Relaxed structures: LaOI on PtSSe

In the stack, the two sheets are strained by up to about 3% to share a cell.

The stack (I20La20O20Pt15S15Se15), relaxed in r2SCAN+rVV10:
105
Lattice="13.0447 0 0 -0.2492 13.0423 0 0 0 26.4353" pbc="T T F"
S 7.541 0.277 7.007
S 4.045 1.148 7.006
S 0.55 2.02 7.005
S 10.1 2.89 7.007
S 6.604 3.76 7.005
S 3.108 4.63 7.003
S 12.658 5.499 7.005
S 9.162 6.369 7.005
S 5.667 7.238 7.006
S 2.173 8.107 7.01
S 11.722 8.977 7.01
S 8.227 9.846 7.009
S 4.733 10.714 7.011
S 1.237 11.583 7.008
S 10.787 12.451 7.006
Pt 0.001 -0.001 8.223
Pt 9.551 0.868 8.221
Pt 6.056 1.737 8.22
Pt 2.561 2.609 8.22
Pt 12.11 3.479 8.222
Pt 8.615 4.348 8.222
Pt 5.118 5.216 8.221
Pt 1.623 6.085 8.222
Pt 11.172 6.954 8.223
Pt 7.677 7.824 8.225
Pt 4.183 8.693 8.228
Pt 0.688 9.563 8.229
Pt 10.237 10.433 8.23
Pt 6.742 11.302 8.23
Pt 3.247 12.172 8.227
Se 2.008 0.596 9.565
Se 11.56 1.465 9.56
Se 8.068 2.33 9.557
Se 4.574 3.196 9.563
Se 1.076 4.064 9.57
Se 10.621 4.935 9.571
Se 7.122 5.804 9.57
Se 3.626 6.672 9.568
Se 0.133 7.54 9.568
Se 9.686 8.41 9.572
Se 6.192 9.282 9.576
Se 2.697 10.152 9.578
Se 12.246 11.023 9.579
Se 8.749 11.894 9.578
Se 5.253 12.766 9.572
I 11.383 0.816 13.268
I 7.439 2.125 13.268
I 3.5 3.432 13.259
I 12.613 4.737 13.251
I 8.681 6.04 13.251
I 4.745 7.346 13.255
I 0.803 8.653 13.256
I 9.908 9.955 13.253
I 5.97 11.254 13.252
I 2.032 12.553 13.26
La 4.863 0.822 15.155
La 0.924 2.127 15.155
La 10.031 3.432 15.155
La 6.092 4.736 15.155
La 2.153 6.04 15.154
La 11.26 7.344 15.154
La 7.322 8.649 15.153
La 3.384 9.953 15.154
La 12.49 11.256 15.154
La 8.552 12.56 15.154
O 6.833 0.169 16.346
O 2.894 1.474 16.345
O 12.001 2.779 16.345
O 8.063 4.083 16.345
O 4.124 5.387 16.345
O 0.186 6.691 16.345
O 9.293 7.995 16.345
O 5.354 9.3 16.346
O 1.416 10.604 16.346
O 10.522 11.907 16.346
O 0.311 0.17 16.352
O 9.417 1.475 16.352
O 5.478 2.779 16.352
O 1.539 4.083 16.352
O 10.646 5.387 16.351
O 6.709 6.691 16.351
O 2.77 7.995 16.351
O 11.876 9.299 16.351
O 7.938 10.604 16.351
O 4 11.908 16.351
La 11.385 0.822 17.547
La 7.446 2.126 17.547
La 3.508 3.431 17.547
La 12.615 4.735 17.548
La 8.676 6.04 17.548
La 4.738 7.344 17.547
La 0.8 8.648 17.547
La 9.906 9.952 17.547
La 5.968 11.256 17.547
La 2.029 12.56 17.547
I 4.863 0.822 19.441
I 0.925 2.126 19.441
I 10.031 3.431 19.441
I 6.093 4.735 19.441
I 2.155 6.039 19.441
I 11.261 7.343 19.441
I 7.323 8.647 19.441
I 3.384 9.952 19.441
I 12.491 11.256 19.441
I 8.552 12.56 19.441
